Relaxed surfaces of Sc2ZrN (Immm)

Miller indices refer to the conventional cell with roughly a = 3.3 Å, b = 4.5 Å, c = 10.0 Å. A slab's termination, or an adsorbate's site, needn't be the most stable one. Unless it was free, the lattice is the bulk crystal's, which may come from another functional.

A (001) slab (2 N, 4 Sc and 2 Zr atoms), relaxed in RPBE:
8
Lattice="3.3116 0 0 0 4.5063 0 0 0 23.1219" pbc="T T F"
Sc 0 0 7.57
N 1.656 0 9.008
Zr 1.656 2.253 9.078
Sc 0 0 10.605
Sc 1.656 2.253 12.516
Zr 0 0 14.044
N 0 2.253 14.114
Sc 1.656 2.253 15.552

A (001) slab with H added as an adsorbate (1 H, 4 N, 8 Sc and 4 Zr atoms), relaxed in RPBE with the first 8 atoms held:
17
Lattice="3.3116 4.5063 0 -3.3116 4.5063 0 0 0 23.1219" pbc="T T F"
Sc 0 0 6.32
Sc 0 4.506 6.32
Zr -1.656 2.253 7.828
Zr 1.656 2.253 7.828
N -1.656 4.506 7.758
N 1.656 4.506 7.758
Sc 0 0 9.355
Sc 0 4.506 9.355
Sc 1.656 2.275 11.258
Sc 1.656 6.738 11.258
Zr -3.3 4.506 12.787
Zr -0.012 4.506 12.787
N 0 2.253 12.863
N 0 6.759 12.863
H -1.656 4.506 14.161
Sc 1.656 2.297 14.29
Sc 1.656 6.716 14.29

A (001) slab with H added as an adsorbate (1 H, 4 N, 8 Sc and 4 Zr atoms), relaxed in RPBE with the first 8 atoms held:
17
Lattice="3.3116 4.5063 0 -3.3116 4.5063 0 0 0 23.1219" pbc="T T F"
Sc 0 0 6.32
Sc 0 4.506 6.32
Zr -1.656 2.253 7.828
Zr 1.656 2.253 7.828
N -1.656 4.506 7.758
N 1.656 4.506 7.758
Sc 0 0 9.355
Sc 0 4.506 9.355
Sc -1.65 6.737 11.277
Sc 1.65 6.737 11.277
N 0 2.319 12.757
Zr 0 4.525 12.815
Zr 0 0.046 12.91
N 0 6.78 12.959
Sc -1.582 2.201 14.304
Sc 1.582 2.201 14.304
H 0 0.897 14.865

A (001) slab with H added as an adsorbate (1 H, 4 N, 8 Sc and 4 Zr atoms), relaxed in RPBE with the first 8 atoms held:
17
Lattice="3.3116 4.5063 0 -3.3116 4.5063 0 0 0 23.1219" pbc="T T F"
Sc 0 0 6.32
Sc 0 4.506 6.32
Zr -1.656 2.253 7.828
Zr 1.656 2.253 7.828
N -1.656 4.506 7.758
N 1.656 4.506 7.758
Sc 0 0 9.355
Sc 0 4.506 9.355
Sc -1.652 6.759 11.28
Sc 1.652 6.759 11.28
N 0 2.253 12.83
Zr 0 4.539 12.788
Zr 0 8.98 12.788
N 0 6.759 12.904
Sc -1.557 2.253 14.369
Sc 1.557 2.253 14.369
H 0 2.253 15.654

A (001) slab with H added as an adsorbate (1 H, 4 N, 8 Sc and 4 Zr atoms), relaxed in RPBE with the first 8 atoms held:
17
Lattice="3.3116 4.5063 0 -3.3116 4.5063 0 0 0 23.1219" pbc="T T F"
Sc 0 0 6.32
Sc 0 4.506 6.32
Zr -1.656 2.253 7.828
Zr 1.656 2.253 7.828
N -1.656 4.506 7.758
N 1.656 4.506 7.758
Sc 0 0 9.355
Sc 0 4.506 9.355
Sc -1.656 2.253 11.29
Sc 1.656 2.253 11.29
Zr 0 0 12.838
Zr 0 4.506 12.825
N 0 2.256 12.906
N 0 6.756 12.906
Sc -1.656 2.253 14.324
Sc 1.656 2.253 14.324
H 0 0 14.907

A (001) slab with OH added as an adsorbate (1 H, 4 N, 1 O, 8 Sc and 4 Zr atoms), relaxed in RPBE with the first 8 atoms held:
18
Lattice="3.3116 4.5063 0 -3.3116 4.5063 0 0 0 23.1219" pbc="T T F"
Sc 0 0 6.32
Sc 0 4.506 6.32
Zr -1.656 2.253 7.828
Zr 1.656 2.253 7.828
N -1.656 4.506 7.758
N 1.656 4.506 7.758
Sc 0 0 9.355
Sc 0 4.506 9.355
Sc -1.65 6.76 11.284
Sc 1.65 6.76 11.284
N 0 2.261 12.822
Zr 0 4.542 12.786
Zr 0 8.977 12.775
N 0 6.758 12.89
Sc -1.568 2.258 14.376
Sc 1.568 2.258 14.376
O 0 2.049 15.805
H 0 1.237 16.341
